Relaxed point defects in PdTe2Rb2Cs2Cl2 (Cmmm)

Each is one defect in a periodic cell, named by the atoms that it adds and removes. Nearby atoms may have rearranged, and its site needn't be the most stable one. Unless it was free, the lattice is the bulk crystal's, which may come from another functional.

One interstitial H atom (Cl12Cs12HPd6Rb12Te12, charge +1), loosely relaxed in r2SCAN+rVV10:
55
Lattice="-8.0878 0 8.0678 4.0439 -9.4505 8.0678 4.0439 9.4505 8.0678" pbc="T T T"
Pd -0.008 -0.004 0.03
Te -1.784 -0.028 2.021
Pd -0.002 -0.005 4.009
Cl 2.003 -4.723 6.031
Te -1.72 -0.018 6.005
Te 1.717 0.004 6.032
Cl 2.005 4.713 6.025
Rb 3.997 -6.29 7.997
Cs -3.964 -2.435 8.029
Cs -3.921 2.463 7.99
Rb 3.98 6.287 7.987
Rb 0.027 -3.142 8.097
Cs 4.03 -2.396 8.083
Pd -0.025 -0.001 8.051
Cs 4.033 2.387 8.095
Rb 0.036 3.139 8.096
Cl -2.014 -4.728 10.088
Cl 2.043 -4.728 10.09
Te -6.362 -0.002 10.085
Te -1.758 0.007 10.069
Te 1.701 -0.001 10.078
H -6.076 1.676 10.085
Cl -2.009 4.731 10.087
Cl 2.047 4.717 10.092
Cs -0.049 -7.034 12.079
Rb 0.023 -3.136 12.108
Cs -3.958 -2.422 12.142
Cs 4.027 -2.401 12.11
Pd -0.032 0 12.099
Cs 4.033 2.387 12.117
Rb 0.034 3.134 12.112
Cs -0.055 7.029 12.094
Rb 3.99 -6.295 12.155
Cs -3.916 2.449 12.173
Rb 3.977 6.286 12.172
Cl -2.032 -4.722 14.101
Te -1.737 -0.001 14.14
Te 1.71 -0.004 14.112
Cl -2.027 4.732 14.106
Cl 2.014 -4.714 14.151
Te 6.373 -0.015 14.151
Cl 2.005 4.711 14.164
Cs 3.991 -2.413 16.137
Cs 3.999 2.404 16.135
Rb -0.04 -3.134 16.151
Pd -0.002 -0.001 16.15
Rb -0.044 3.138 16.16
Cl -1.988 -4.907 18.139
Cl -2.001 4.937 18.142
Te -1.73 -0.005 18.177
Te 1.725 0 18.165
Rb -0.035 -3.139 20.126
Rb -0.037 3.15 20.124
Pd 0.004 0.003 20.192
Te 1.727 0.011 22.226
